Relaxed structures: Fm-3m Pt(111) on Pmn21 Ag3PS4(010)

14 cells of Pt(111) on 2 of Ag3PS4(010), with [2-31] along [100]; the film is strained by +2.6% and +1.8% in the plane and −2.7% along its normal. The learned potential PET-MAD placed the film on the substrate, for up to three pairs of terminations. DFT then relaxed up to 6 Å on each side of the interface, with the rest of the substrate held and the rest of the film rigid, and the same atoms of each slab alone.

The interface (Ag48P16Pt84S64), relaxed in r2SCAN+rVV10:
212
Lattice="0 7.5571 0 -12.9774 0 0 0 0 51.84" pbc="T T F"
S -6.92 2.116 6.625
S -0.432 2.116 6.625
S -6.921 5.45 6.633
S -0.432 5.45 6.633
Ag -9.123 1.743 7.604
Ag -2.635 1.743 7.604
Ag -9.127 5.804 7.615
Ag -2.638 5.804 7.615
P -12.803 3.782 7.668
S -10.75 3.775 7.668
P -6.315 3.782 7.668
S -4.261 3.775 7.668
Ag -6.659 0.006 8.087
Ag -0.17 0.006 8.087
S -10.489 0 8.677
S -4 0 8.677
S -7.201 3.778 9.562
S -0.712 3.778 9.562
Ag -9.858 3.776 10.063
Ag -3.369 3.776 10.063
P -9.559 0 10.523
P -3.07 0 10.523
S -7.51 7.554 10.501
S -1.022 7.554 10.501
Ag -12.65 2.185 11.174
Ag -6.161 2.185 11.174
Ag -12.65 5.371 11.175
Ag -6.161 5.371 11.175
S -10.201 1.675 11.532
S -3.712 1.675 11.532
S -10.201 5.882 11.532
S -3.712 5.882 11.532
S -6.957 2.103 13.66
S -0.468 2.103 13.66
S -6.957 5.454 13.66
S -0.468 5.454 13.66
Ag -9.396 1.687 13.979
Ag -2.907 1.687 13.979
Ag -9.396 5.87 13.979
Ag -2.907 5.87 13.979
P -12.811 3.778 14.685
S -10.771 3.778 14.702
P -6.322 3.778 14.685
S -4.282 3.778 14.702
Ag -6.51 0 15.021
Ag -0.021 0 15.021
S -10.432 0 15.5
S -3.943 0 15.5
S -7.188 3.778 16.547
S -0.699 3.778 16.547
Ag -9.754 3.778 17.026
Ag -3.265 3.778 17.026
S -7.527 0 17.345
S -1.038 0 17.345
P -9.566 0 17.362
P -3.078 0 17.362
Ag -12.64 2.092 18.069
Ag -6.152 2.092 18.069
Ag -12.64 5.465 18.069
Ag -6.152 5.465 18.069
S -10.201 1.675 18.387
S -3.712 1.675 18.387
S -10.201 5.882 18.387
S -3.712 5.882 18.387
S -6.957 2.103 20.515
S -0.468 2.103 20.515
S -6.957 5.454 20.515
S -0.468 5.454 20.515
Ag -9.396 1.687 20.833
Ag -2.907 1.687 20.833
Ag -9.396 5.87 20.833
Ag -2.907 5.87 20.833
P -12.811 3.778 21.54
P -6.322 3.778 21.54
S -10.771 3.778 21.557
S -4.282 3.778 21.557
Ag -6.51 0 21.875
Ag -0.021 0 21.875
S -10.432 0 22.355
S -3.943 0 22.355
S -7.188 3.778 23.401
S -0.699 3.778 23.401
Ag -9.754 3.778 23.881
Ag -3.265 3.778 23.881
P -9.566 0 24.217
S -7.527 0 24.199
P -3.078 0 24.217
S -1.038 0 24.199
Ag -12.64 2.092 24.923
Ag -6.152 2.092 24.923
Ag -12.64 5.465 24.923
Ag -6.152 5.465 24.923
S -10.201 1.675 25.241
S -3.712 1.675 25.241
S -10.201 5.882 25.241
S -3.712 5.882 25.241
S -6.957 2.103 27.37
S -0.468 2.103 27.37
S -6.957 5.454 27.37
S -0.468 5.454 27.37
Ag -9.388 1.813 27.656
Ag -9.406 5.873 27.701
Ag -2.975 6.085 27.759
Ag -3.089 1.396 27.876
S -4.224 3.741 28.293
Ag -5.894 0.028 28.445
P -12.835 3.776 28.394
P -6.271 3.771 28.387
S -10.783 3.815 28.498
Ag -0.317 7.538 28.677
S -10.569 0.112 29.04
S -3.763 7.393 29.897
S -0.909 3.619 30.141
S -6.99 3.586 30.296
Ag -3.459 4.896 30.533
S -7.607 7.409 30.605
Ag -9.587 4.12 30.735
P -9.623 0.093 30.839
S -0.663 0.299 31.102
Ag -5.989 1.548 31.71
P -2.573 0.621 31.796
S -3.579 2.53 31.801
S -10.676 6.123 31.846
S -10.013 1.87 31.868
Ag -0.872 5.306 31.878
Ag -12.527 2.501 31.976
Ag -7.449 5.386 32.047
S -4.71 5.789 32.821
Pt -2.24 0.416 34.048
Pt -5.107 0.066 34.108
Pt -9.694 1.536 34.109
Pt -3.959 2.637 34.058
Pt -2.924 5.261 34.099
Pt -10.518 6.356 34.112
Pt -6.986 2.068 34.229
Pt -1.193 3.144 34.198
Pt -8.762 4.186 34.221
Pt -6.01 4.58 34.202
Pt -7.805 6.954 34.244
Pt -12.424 0.972 34.283
Pt -11.495 3.72 34.267
Pt -0.261 5.901 34.352
Pt -10.857 0.406 36.415
Pt -8.116 0.968 36.427
Pt -5.294 1.522 36.356
Pt -2.541 2.051 36.388
Pt -4.368 4.193 36.384
Pt -1.63 4.76 36.44
Pt -9.01 5.815 36.437
Pt -6.218 6.365 36.429
Pt -3.494 6.896 36.378
Pt -12.738 2.611 36.493
Pt -9.939 3.105 36.454
Pt -7.153 3.681 36.451
Pt -11.764 5.316 36.5
Pt -0.757 7.497 36.457
Pt -6.533 0.433 38.622
Pt -3.779 0.957 38.598
Pt -1.015 1.517 38.643
Pt -11.182 2.033 38.637
Pt -8.391 2.567 38.634
Pt -5.61 3.111 38.623
Pt -2.846 3.656 38.62
Pt -10.242 4.733 38.643
Pt -7.463 5.277 38.644
Pt -4.695 5.804 38.628
Pt -1.931 6.368 38.627
Pt -12.123 6.929 38.636
Pt -9.325 7.436 38.613
Pt -0.066 4.22 38.651
Pt -2.212 0.416 40.814
Pt -12.408 0.956 40.814
Pt -9.627 1.495 40.814
Pt -6.846 2.035 40.814
Pt -4.065 2.575 40.814
Pt -1.285 3.115 40.814
Pt -11.481 3.655 40.814
Pt -8.7 4.194 40.814
Pt -5.919 4.734 40.814
Pt -3.139 5.274 40.814
Pt -0.358 5.814 40.814
Pt -10.554 6.354 40.814
Pt -7.773 6.893 40.814
Pt -4.992 7.433 40.814
Pt -10.86 0.413 43.001
Pt -8.079 0.953 43.001
Pt -5.298 1.493 43.001
Pt -2.517 2.033 43.001
Pt -12.714 2.573 43.001
Pt -9.933 3.112 43.001
Pt -7.152 3.652 43.001
Pt -4.371 4.192 43.001
Pt -1.591 4.732 43.001
Pt -11.787 5.271 43.001
Pt -9.006 5.811 43.001
Pt -6.225 6.351 43.001
Pt -3.444 6.891 43.001
Pt -0.663 7.431 43.001
Pt -6.531 0.413 45.226
Pt -3.751 0.953 45.226
Pt -0.97 1.493 45.226
Pt -11.166 2.033 45.226
Pt -8.385 2.572 45.226
Pt -5.604 3.112 45.226
Pt -2.824 3.652 45.226
Pt -0.043 4.192 45.226
Pt -10.239 4.732 45.226
Pt -7.458 5.271 45.226
Pt -4.678 5.811 45.226
Pt -1.897 6.351 45.226
Pt -12.093 6.891 45.226
Pt -9.312 7.431 45.226

The strained slab of Fm-3m Pt(111) alone (Pt84), relaxed in r2SCAN+rVV10:
84
Lattice="0 7.5571 0 -12.9774 0 0 0 0 25.6" pbc="T T F"
Pt -2.241 0.435 7.295
Pt -12.435 0.977 7.296
Pt -9.653 1.515 7.294
Pt -6.872 2.057 7.295
Pt -4.093 2.594 7.294
Pt -1.314 3.133 7.296
Pt -11.507 3.675 7.297
Pt -8.726 4.212 7.295
Pt -5.949 4.754 7.294
Pt -3.168 5.295 7.295
Pt -0.385 5.835 7.296
Pt -10.58 6.375 7.296
Pt -7.8 6.914 7.294
Pt -5.022 7.452 7.295
Pt -10.892 0.428 9.522
Pt -8.11 0.966 9.521
Pt -5.33 1.506 9.522
Pt -2.55 2.047 9.522
Pt -12.746 2.588 9.521
Pt -9.964 3.126 9.521
Pt -7.184 3.665 9.523
Pt -4.404 4.205 9.521
Pt -1.623 4.745 9.521
Pt -11.819 5.287 9.521
Pt -9.038 5.824 9.521
Pt -6.258 6.363 9.522
Pt -3.477 6.904 9.522
Pt -0.697 7.445 9.521
Pt -6.565 0.419 11.708
Pt -3.785 0.958 11.708
Pt -1.004 1.499 11.708
Pt -11.201 2.039 11.707
Pt -8.42 2.577 11.708
Pt -5.638 3.118 11.708
Pt -2.857 3.658 11.708
Pt -0.077 4.198 11.707
Pt -10.274 4.738 11.707
Pt -7.494 5.276 11.708
Pt -4.712 5.816 11.708
Pt -1.93 6.357 11.708
Pt -12.128 6.897 11.708
Pt -9.347 7.437 11.708
Pt -2.236 0.413 13.894
Pt -12.432 0.953 13.894
Pt -9.652 1.493 13.894
Pt -6.871 2.033 13.894
Pt -4.09 2.572 13.894
Pt -1.309 3.112 13.894
Pt -11.505 3.652 13.894
Pt -8.725 4.192 13.894
Pt -5.944 4.732 13.894
Pt -3.163 5.271 13.894
Pt -0.382 5.811 13.894
Pt -10.579 6.351 13.894
Pt -7.798 6.891 13.894
Pt -5.017 7.431 13.894
Pt -10.884 0.411 16.081
Pt -8.104 0.951 16.081
Pt -5.323 1.49 16.081
Pt -2.542 2.03 16.081
Pt -12.738 2.57 16.081
Pt -9.957 3.11 16.081
Pt -7.177 3.649 16.081
Pt -4.396 4.189 16.081
Pt -1.615 4.729 16.081
Pt -11.811 5.269 16.081
Pt -9.03 5.809 16.081
Pt -6.25 6.348 16.081
Pt -3.469 6.888 16.081
Pt -0.688 7.428 16.081
Pt -6.556 0.411 18.306
Pt -3.775 0.95 18.306
Pt -0.994 1.49 18.306
Pt -11.191 2.03 18.306
Pt -8.41 2.57 18.306
Pt -5.629 3.11 18.306
Pt -2.848 3.649 18.306
Pt -0.067 4.189 18.306
Pt -10.264 4.729 18.306
Pt -7.483 5.269 18.306
Pt -4.702 5.809 18.306
Pt -1.921 6.348 18.306
Pt -12.117 6.888 18.306
Pt -9.336 7.428 18.306
